Relaxed crystal structures

Ba3In2O5Se (P4/mmm), relaxed in r2SCAN:
{"group": "P4/mmm", "cell": {"a": 4.224, "c": 11.701}, "sites": [["Ba", "1a", 0, 0, 0], ["Ba", "2g", 0, 0, 0.3452], ["In", "2h", 0.5, 0.5, 0.1772], ["O", "1c", 0.5, 0.5, 0], ["O", "4i", 0, 0.5, 0.2003], ["Se", "1d", 0.5, 0.5, 0.5]]}

Sr3Ga2O5Se (P4/mmm), relaxed in r2SCAN:
{"group": "P4/mmm", "cell": {"a": 3.875, "c": 11.084}, "sites": [["Sr", "1a", 0, 0, 0], ["Sr", "2g", 0, 0, 0.3398], ["Ga", "2h", 0.5, 0.5, 0.1683], ["O", "1c", 0.5, 0.5, 0], ["O", "4i", 0, 0.5, 0.1943], ["Se", "1d", 0.5, 0.5, 0.5]]}

Ba3Lu2O5Se (P4/mmm), relaxed in r2SCAN:
{"group": "P4/mmm", "cell": {"a": 4.327, "c": 11.508}, "sites": [["Ba", "1a", 0, 0, 0], ["Ba", "2g", 0, 0, 0.3451], ["Lu", "2h", 0.5, 0.5, 0.1803], ["O", "1c", 0.5, 0.5, 0], ["O", "4i", 0, 0.5, 0.2032], ["Se", "1d", 0.5, 0.5, 0.5]]}

Ba3Y2O5Se (P4/mmm), relaxed in r2SCAN:
{"group": "P4/mmm", "cell": {"a": 4.405, "c": 11.518}, "sites": [["Ba", "1a", 0, 0, 0], ["Ba", "2g", 0, 0, 0.3456], ["Y", "2h", 0.5, 0.5, 0.185], ["O", "1c", 0.5, 0.5, 0], ["O", "4i", 0, 0.5, 0.2074], ["Se", "1d", 0.5, 0.5, 0.5]]}

Ba2ZnO2Se (P4/mmm), relaxed in PBE:
{"group": "P4/mmm", "cell": {"a": 4.161, "c": 7.292}, "sites": [["Ba", "2h", 0.5, 0.5, 0.2468], ["Zn", "1a", 0, 0, 0], ["O", "2f", 0, 0.5, 0], ["Se", "1b", 0, 0, 0.5]]}

Ba3Y2O5Se (Pmm2), relaxed in r2SCAN:
{"group": "Pmm2", "cell": {"a": 4.419, "b": 11.494, "c": 4.408}, "sites": [["Ba", "1a", 0, 0, 0.041], ["Ba", "2g", 0, 0.3455, -0.0127], ["Y", "2h", 0.5, 0.1854, 0.4913], ["O", "1c", 0.5, 0, 0.4513], ["O", "2g", 0, 0.2054, 0.4797], ["O", "2h", 0.5, 0.2096, 0.9883], ["Se", "1d", 0.5, 0.5, 0.4868]]}

Ra3Y2O5Se (P4/mmm), relaxed in r2SCAN:
{"group": "P4/mmm", "cell": {"a": 4.441, "c": 11.899}, "sites": [["Ra", "1a", 0, 0, 0], ["Ra", "2g", 0, 0, 0.3456], ["Y", "2h", 0.5, 0.5, 0.1792], ["O", "1c", 0.5, 0.5, 0], ["O", "4i", 0, 0.5, 0.2021], ["Se", "1d", 0.5, 0.5, 0.5]]}
